Relaxed structures: P-6m2 WC(11-20) on Fm-3m CaF2(111)

6 cells of WC(11-20) on 7 of CaF2(111), with [1-103] along [2-31]; the film is strained by +3.5% and +0.9% in the plane and −1.3% along its normal. The learned potential PET-MAD placed the film on the substrate, for up to three pairs of terminations. DFT then relaxed up to 6 Å on each side of the interface, with the rest of the substrate held and the rest of the film rigid, and the same atoms of each slab alone.

The interface (48 C, 42 Ca, 84 F and 48 W atoms), relaxed in r2SCAN+rVV10:
222
Lattice="-1.9187 9.9698 0 -7.6747 -6.6465 0 0 0 43.2" pbc="T T F"
F -5.752 -3.321 6.87
F -7.67 0.002 6.87
F -3.833 0.002 6.87
F -9.589 3.325 6.87
F -5.752 3.325 6.87
F -1.914 3.325 6.87
F -3.833 6.649 6.87
Ca -7.673 -2.217 7.679
Ca -3.835 -2.217 7.679
Ca -5.754 1.106 7.679
Ca -1.917 1.106 7.679
Ca -7.673 4.429 7.679
Ca -3.835 4.429 7.679
Ca -1.917 7.753 7.679
F -7.67 -4.431 8.469
F -5.752 -1.108 8.469
F -1.914 -1.108 8.469
F -7.67 2.216 8.469
F -3.833 2.216 8.469
F -5.752 5.539 8.469
F -1.914 5.539 8.469
F -7.674 -2.216 10.011
F -3.837 -2.216 10.011
F -5.756 1.107 10.011
F -1.918 1.107 10.011
F -7.674 4.431 10.011
F -3.837 4.43 10.011
F -1.918 7.754 10.011
Ca -7.678 -4.432 10.795
Ca -5.76 -1.108 10.795
Ca -1.922 -1.108 10.795
Ca -7.678 2.215 10.795
Ca -3.841 2.215 10.795
Ca -5.76 5.538 10.795
Ca -1.922 5.538 10.795
F -5.756 -3.325 11.584
F -7.675 -0.002 11.584
F -3.837 -0.002 11.584
F -5.756 3.322 11.584
F -1.919 3.322 11.584
F -3.837 6.645 11.584
F -1.919 9.968 11.584
F -7.675 -4.431 13.155
F -5.756 -1.108 13.155
F -1.919 -1.108 13.155
F -7.675 2.216 13.155
F -3.837 2.216 13.155
F -5.756 5.539 13.155
F -1.919 5.539 13.155
Ca -5.756 -3.323 13.938
Ca -7.675 0 13.938
Ca -3.837 0 13.938
Ca 0 0 13.938
Ca -5.756 3.323 13.938
Ca -1.919 3.323 13.938
Ca -3.837 6.646 13.938
F -7.675 -2.216 14.722
F -3.837 -2.216 14.722
F -5.756 1.108 14.722
F -1.919 1.108 14.722
F -7.675 4.431 14.722
F -3.837 4.431 14.722
F -1.919 7.754 14.722
F -5.756 -3.323 16.288
F -7.675 0 16.288
F -3.837 0 16.288
F 0 0 16.288
F -5.756 3.323 16.288
F -1.919 3.323 16.288
F -3.837 6.646 16.288
Ca -7.675 -2.216 17.072
Ca -3.837 -2.216 17.072
Ca -5.756 1.108 17.072
Ca -1.919 1.108 17.072
Ca -7.675 4.431 17.072
Ca -3.837 4.431 17.072
Ca -1.919 7.754 17.072
F -7.675 -4.431 17.855
F -5.756 -1.108 17.855
F -1.919 -1.108 17.855
F -7.675 2.216 17.855
F -3.837 2.216 17.855
F -5.756 5.539 17.855
F -1.919 5.539 17.855
F -7.686 -2.195 19.412
F -3.816 -2.243 19.414
F -5.787 1.099 19.395
F -1.916 1.136 19.429
F -7.657 4.431 19.4
F -3.813 4.427 19.44
F -1.936 7.748 19.42
Ca -7.678 -4.412 20.199
Ca -5.771 -1.114 20.155
Ca -1.92 -1.115 20.195
Ca -7.703 2.221 20.184
Ca -3.821 2.214 20.204
Ca -5.724 5.526 20.186
Ca -1.925 5.547 20.25
F -7.635 -6.583 20.948
F -5.747 -3.363 20.928
F -3.899 -0.014 20.903
F -7.716 0.035 21.009
F -5.794 3.242 20.961
F -1.831 3.395 21.083
F -3.789 6.632 21.092
F -5.866 -1.197 22.444
F -1.878 -0.868 22.4
F -3.718 2.221 22.45
F -5.732 5.387 22.453
F -7.622 -4.432 22.662
F -7.861 2.268 22.658
F -1.865 5.575 22.824
Ca -5.64 -3.337 23.221
Ca -3.88 -0.032 23.205
Ca -7.554 -0.019 23.315
Ca -0.113 0.066 23.313
Ca -5.799 3.234 23.255
Ca -1.88 3.328 23.529
Ca -3.911 6.464 23.536
F -3.752 -2.221 23.555
F -5.721 1.1 23.66
F -3.933 4.169 24.098
F -2.102 1.089 24.163
F -7.392 -2.326 24.376
F -7.159 4.772 24.517
F -2.581 8.089 24.452
W -6.28 -2.027 26.349
W -2.431 1.344 26.337
W -6.249 5.708 26.335
C -6.122 0.032 26.429
C -0.298 1.098 26.41
C -8.002 2.237 26.428
C -2.207 3.369 26.389
W -4.293 3.515 26.354
C -4.222 5.653 26.4
W -2.394 9.068 26.394
C -4.251 -2.193 26.465
W -8.161 0.193 26.473
C -6.014 -3.763 27.688
C -7.928 -1.579 27.699
W -4.387 -0.416 27.66
C -2.156 -0.411 27.689
W -6.28 1.812 27.662
C -4.046 1.812 27.682
W -0.561 2.88 27.696
W -8.223 4.005 27.704
C -5.994 4.007 27.672
W -2.487 5.117 27.668
W -4.406 7.339 27.696
C -2.207 7.324 27.715
W -6.311 -2.088 29.142
C -4.073 -2.074 29.142
C -5.982 0.135 29.141
C -7.902 2.35 29.149
C -2.152 3.46 29.149
W -6.31 5.676 29.14
C -4.074 5.674 29.145
C -7.912 -5.4 29.154
W -8.225 0.138 29.159
W -2.47 1.244 29.157
W -4.381 3.465 29.153
W -2.477 8.999 29.158
W -8.226 -3.737 30.578
C -5.989 -3.741 30.587
C -7.907 -1.524 30.586
W -4.386 -0.415 30.572
C -2.158 -0.422 30.593
W -6.299 1.803 30.571
C -4.072 1.798 30.587
W -8.224 4.016 30.578
C -5.991 4.016 30.585
W -2.466 5.127 30.573
W -4.389 7.338 30.575
C -2.152 7.334 30.591
C -7.904 -5.399 32.023
W -6.306 -2.077 32.029
C -4.066 -2.076 32.023
W -8.224 0.139 32.029
C -5.985 0.14 32.023
W -2.468 1.247 32.029
C -7.904 2.355 32.023
W -4.387 3.462 32.029
C -2.148 3.463 32.023
W -6.306 5.678 32.029
C -4.066 5.678 32.023
W -2.468 9.001 32.029
W -4.397 -0.423 33.449
W -6.316 1.792 33.449
W -0.56 2.9 33.449
W -8.234 4.008 33.449
W -2.478 5.116 33.449
W -4.397 7.331 33.449
C -5.988 -3.74 33.453
C -7.907 -1.525 33.453
C -2.151 -0.417 33.453
C -4.07 1.798 33.453
C -5.988 4.014 33.453
C -2.151 7.337 33.453
W -6.311 -2.079 34.94
C -4.088 -2.093 34.91
W -8.23 0.137 34.94
C -6.006 0.122 34.91
W -2.474 1.244 34.94
C -0.25 1.23 34.91
C -7.925 2.338 34.91
C -2.169 3.445 34.91
W -4.393 3.46 34.94
W -6.311 5.675 34.94
C -4.088 5.661 34.91
W -2.474 8.999 34.94
C -6.092 -3.832 36.187
W -8.138 -3.659 36.188
C -8.011 -1.617 36.187
C -2.255 -0.509 36.187
W -4.301 -0.336 36.188
C -4.173 1.706 36.187
W -6.22 1.879 36.188
C -6.092 3.922 36.187
W -8.138 4.095 36.188
W -2.382 5.203 36.188
C -2.255 7.245 36.187
W -4.301 7.418 36.188

The strained slab of P-6m2 WC(11-20) alone (48 C and 48 W atoms), relaxed in r2SCAN+rVV10:
96
Lattice="-1.9187 9.9698 0 -7.6747 -6.6465 0 0 0 23.04" pbc="T T F"
C -4.149 -2.189 6.648
W -6.188 -2.021 6.611
C -6.068 0.026 6.649
W -8.107 0.195 6.611
C -0.311 1.134 6.648
W -2.351 1.303 6.611
C -7.986 2.242 6.648
C -2.23 3.349 6.648
W -4.269 3.518 6.611
C -4.149 5.565 6.649
W -6.188 5.734 6.611
W -2.351 9.057 6.611
W -8.19 -3.757 7.91
C -5.974 -3.773 7.911
C -7.892 -1.557 7.911
W -4.352 -0.434 7.91
C -2.136 -0.45 7.911
W -6.271 1.781 7.91
C -4.055 1.766 7.911
W -8.19 3.997 7.91
C -5.974 3.981 7.911
W -2.434 5.105 7.91
W -4.352 7.32 7.91
C -2.136 7.305 7.911
C -7.875 -5.418 9.372
W -6.277 -2.095 9.373
C -4.037 -2.095 9.372
W -8.196 0.12 9.373
C -5.956 0.121 9.372
W -2.44 1.228 9.373
C -7.875 2.336 9.372
W -4.358 3.444 9.373
C -2.119 3.444 9.372
W -6.277 5.659 9.373
C -4.037 5.659 9.372
W -2.44 8.982 9.373
W -8.189 -3.752 10.797
C -5.957 -3.755 10.809
C -7.875 -1.54 10.809
W -4.351 -0.429 10.797
C -2.119 -0.432 10.809
W -6.27 1.787 10.797
C -4.038 1.784 10.809
W -8.189 4.002 10.797
C -5.957 3.999 10.809
W -2.433 5.11 10.797
W -4.351 7.326 10.797
C -2.119 7.322 10.809
C -7.871 -5.414 12.243
W -6.272 -2.091 12.25
C -4.033 -2.091 12.243
W -8.191 0.124 12.25
C -5.952 0.125 12.243
W -2.435 1.232 12.25
C -7.871 2.34 12.243
W -4.354 3.447 12.25
C -2.115 3.448 12.243
W -6.272 5.663 12.25
C -4.033 5.664 12.243
W -2.435 8.986 12.25
W -8.201 -3.761 13.67
C -5.955 -3.755 13.674
C -7.874 -1.54 13.674
W -4.364 -0.438 13.67
C -2.118 -0.432 13.674
W -6.282 1.778 13.67
C -4.037 1.784 13.674
W -8.201 3.993 13.67
C -5.955 3.999 13.674
W -2.445 5.101 13.67
W -4.364 7.316 13.67
C -2.118 7.322 13.674
C -7.892 -5.431 15.13
C -4.054 -2.108 15.13
C -5.973 0.107 15.13
C -7.892 2.323 15.13
C -2.136 3.43 15.13
C -4.054 5.646 15.13
W -6.278 -2.094 15.161
W -8.197 0.122 15.161
W -2.441 1.23 15.161
W -4.359 3.445 15.161
W -6.278 5.661 15.161
W -2.441 8.984 15.161
C -6.059 -3.847 16.408
W -8.105 -3.674 16.409
C -7.978 -1.632 16.408
C -2.221 -0.524 16.408
W -4.268 -0.351 16.409
C -4.14 1.692 16.408
W -6.186 1.864 16.409
C -6.059 3.907 16.408
W -8.105 4.08 16.409
W -2.349 5.188 16.409
C -2.221 7.23 16.408
W -4.268 7.403 16.409
